Relaxed structures from a DFT study of Mn at the Σ9 (111)/(-1-15)[1-10] asymmetric tilt grain boundary in fcc Cu

They can include metastable forms and reference structures, such as a clean host or a free molecule. Learned potentials proposed many of the starting structures, and made any amorphous part.

A slab (Cu215Mn, net moment 4.8 μB), relaxed in r2SCAN with the first 36 atoms held:
216
Lattice="7.5851 0 0 0 13.1378 0 0 0 36.36" pbc="T T F"
Cu 0.634 2.524 16.839
Cu 3.162 2.524 16.839
Cu 5.69 2.524 16.839
Cu 1.898 9.424 17.022
Cu 4.426 9.424 17.022
Cu 6.955 9.424 17.022
Cu 0.634 4.901 17.358
Cu 3.162 4.901 17.358
Cu 5.69 4.901 17.358
Cu 0.634 11.555 17.568
Cu 3.162 11.555 17.568
Cu 5.69 11.555 17.568
Cu 1.898 0.599 17.704
Cu 4.426 0.599 17.704
Cu 6.955 0.599 17.704
Cu 0.634 7.413 17.713
Cu 3.162 7.413 17.713
Cu 5.69 7.413 17.713
Cu 1.898 3.541 19.184
Cu 4.426 3.541 19.184
Cu 6.955 3.541 19.184
Cu 0.634 10.026 19.457
Cu 3.162 10.026 19.457
Cu 5.69 10.026 19.457
Cu 0.634 1.389 19.61
Cu 3.162 1.389 19.61
Cu 5.69 1.389 19.61
Cu 0.634 5.734 19.612
Cu 3.162 5.734 19.612
Cu 5.69 5.734 19.612
Cu 1.898 12.249 19.642
Cu 4.426 12.249 19.642
Cu 6.955 12.249 19.642
Cu 1.898 7.91 19.709
Cu 4.426 7.91 19.709
Cu 6.955 7.91 19.709
Mn 1.917 11.912 6.26
Cu 0.651 5.732 6.536
Cu 3.178 5.732 6.536
Cu 5.707 5.721 6.537
Cu 4.483 11.877 6.516
Cu 6.937 11.877 6.515
Cu 1.912 7.942 6.799
Cu 4.441 7.924 6.805
Cu 6.969 7.924 6.806
Cu 4.441 1.238 7.035
Cu 6.985 1.237 7.035
Cu 1.921 1.307 7.062
Cu 1.914 3.793 7.626
Cu 4.44 3.767 7.609
Cu 6.972 3.766 7.609
Cu 0.651 10.046 7.568
Cu 3.185 10.046 7.567
Cu 5.71 10.021 7.581
Cu 0.663 12.702 8.373
Cu 3.172 12.702 8.374
Cu 5.71 12.718 8.42
Cu 1.915 6.175 8.545
Cu 4.443 6.161 8.546
Cu 6.972 6.161 8.546
Cu 5.709 2.05 9.005
Cu 0.645 2.055 9.021
Cu 3.187 2.056 9.022
Cu 4.447 8.547 9.162
Cu 6.976 8.547 9.162
Cu 1.919 8.559 9.155
Cu 1.914 10.969 9.676
Cu 4.441 10.964 9.681
Cu 6.973 10.964 9.681
Cu 0.649 4.421 9.78
Cu 3.176 4.421 9.78
Cu 5.705 4.415 9.774
Cu 1.913 0.306 10.419
Cu 4.439 0.309 10.433
Cu 6.973 0.309 10.433
Cu 0.65 6.886 10.577
Cu 3.177 6.886 10.577
Cu 5.707 6.881 10.578
Cu 1.91 2.713 11.117
Cu 4.441 2.714 11.119
Cu 6.965 2.714 11.118
Cu 0.649 9.3 11.183
Cu 3.175 9.3 11.183
Cu 5.704 9.299 11.183
Cu 5.7 11.707 11.748
Cu 1.907 5.148 11.838
Cu 4.435 5.146 11.836
Cu 6.965 5.146 11.836
Cu 0.644 11.706 11.751
Cu 3.17 11.706 11.75
Cu 0.644 1.03 12.508
Cu 3.169 1.03 12.508
Cu 5.699 1.032 12.513
Cu 1.909 7.622 12.659
Cu 4.437 7.623 12.657
Cu 6.965 7.622 12.656
Cu 0.641 3.451 13.187
Cu 3.169 3.451 13.187
Cu 5.698 3.453 13.188
Cu 1.904 10.012 13.233
Cu 4.433 10.012 13.233
Cu 6.961 10.013 13.233
Cu 1.902 12.432 13.775
Cu 4.43 12.432 13.774
Cu 6.959 12.432 13.774
Cu 0.639 5.857 13.873
Cu 3.169 5.857 13.873
Cu 5.697 5.857 13.873
Cu 1.904 1.811 14.595
Cu 4.432 1.811 14.595
Cu 6.961 1.811 14.595
Cu 0.64 8.385 14.808
Cu 3.169 8.386 14.808
Cu 5.697 8.385 14.809
Cu 1.901 4.142 15.294
Cu 4.429 4.142 15.295
Cu 6.958 4.142 15.295
Cu 0.633 10.785 15.258
Cu 3.161 10.786 15.258
Cu 5.689 10.785 15.259
Cu 0.637 0.058 15.726
Cu 3.167 0.058 15.726
Cu 5.694 0.059 15.727
Cu 1.901 6.535 15.862
Cu 4.429 6.535 15.862
Cu 6.957 6.535 15.862
Cu 0.639 2.891 21.511
Cu 3.167 2.891 21.511
Cu 5.696 2.891 21.511
Cu 1.903 0.657 21.645
Cu 4.431 0.657 21.645
Cu 6.96 0.657 21.645
Cu 1.903 5.02 21.62
Cu 4.431 5.021 21.62
Cu 6.96 5.021 21.62
Cu 1.904 9.424 21.642
Cu 4.433 9.424 21.642
Cu 6.961 9.425 21.642
Cu 0.639 7.205 21.716
Cu 3.167 7.205 21.716
Cu 5.695 7.205 21.715
Cu 0.639 11.578 21.663
Cu 3.168 11.578 21.663
Cu 5.696 11.578 21.662
Cu 1.912 2.143 23.637
Cu 4.441 2.143 23.637
Cu 6.969 2.143 23.637
Cu 0.647 4.309 23.67
Cu 3.175 4.309 23.67
Cu 5.703 4.309 23.67
Cu 1.91 6.487 23.738
Cu 4.439 6.487 23.738
Cu 6.967 6.487 23.738
Cu 0.647 8.692 23.722
Cu 3.176 8.692 23.722
Cu 5.704 8.692 23.722
Cu 1.911 10.877 23.722
Cu 4.439 10.877 23.722
Cu 6.968 10.877 23.722
Cu 0.647 13.072 23.698
Cu 3.176 13.072 23.698
Cu 5.704 13.072 23.698
Cu 0.647 1.404 25.726
Cu 3.175 1.404 25.726
Cu 5.703 1.404 25.727
Cu 1.911 3.586 25.738
Cu 4.439 3.586 25.738
Cu 6.968 3.586 25.738
Cu 0.647 5.765 25.781
Cu 3.175 5.765 25.781
Cu 5.703 5.765 25.781
Cu 1.911 7.959 25.786
Cu 4.44 7.959 25.786
Cu 6.968 7.959 25.786
Cu 0.646 10.152 25.783
Cu 3.175 10.152 25.783
Cu 5.703 10.152 25.783
Cu 1.91 12.346 25.767
Cu 4.439 12.346 25.767
Cu 6.967 12.346 25.767
Cu 1.92 0.679 27.8
Cu 4.449 0.679 27.8
Cu 6.977 0.679 27.8
Cu 0.655 2.863 27.798
Cu 3.183 2.863 27.798
Cu 5.712 2.863 27.798
Cu 1.92 5.045 27.827
Cu 4.448 5.045 27.827
Cu 6.976 5.045 27.827
Cu 0.656 7.236 27.84
Cu 3.184 7.236 27.84
Cu 5.713 7.236 27.84
Cu 1.919 9.428 27.84
Cu 4.448 9.428 27.84
Cu 6.976 9.428 27.84
Cu 0.656 11.621 27.826
Cu 3.184 11.621 27.826
Cu 5.712 11.621 27.826
Cu 1.924 2.136 29.845
Cu 4.452 2.136 29.845
Cu 6.981 2.136 29.845
Cu 0.659 4.318 29.862
Cu 3.188 4.318 29.862
Cu 5.716 4.318 29.862
Cu 1.924 6.508 29.879
Cu 4.452 6.508 29.879
Cu 6.981 6.508 29.879
Cu 0.659 8.701 29.881
Cu 3.188 8.701 29.881
Cu 5.716 8.701 29.881
Cu 1.924 10.896 29.871
Cu 4.452 10.896 29.871
Cu 6.981 10.896 29.872
Cu 0.66 13.088 29.85
Cu 3.189 13.088 29.851
Cu 5.717 13.089 29.851
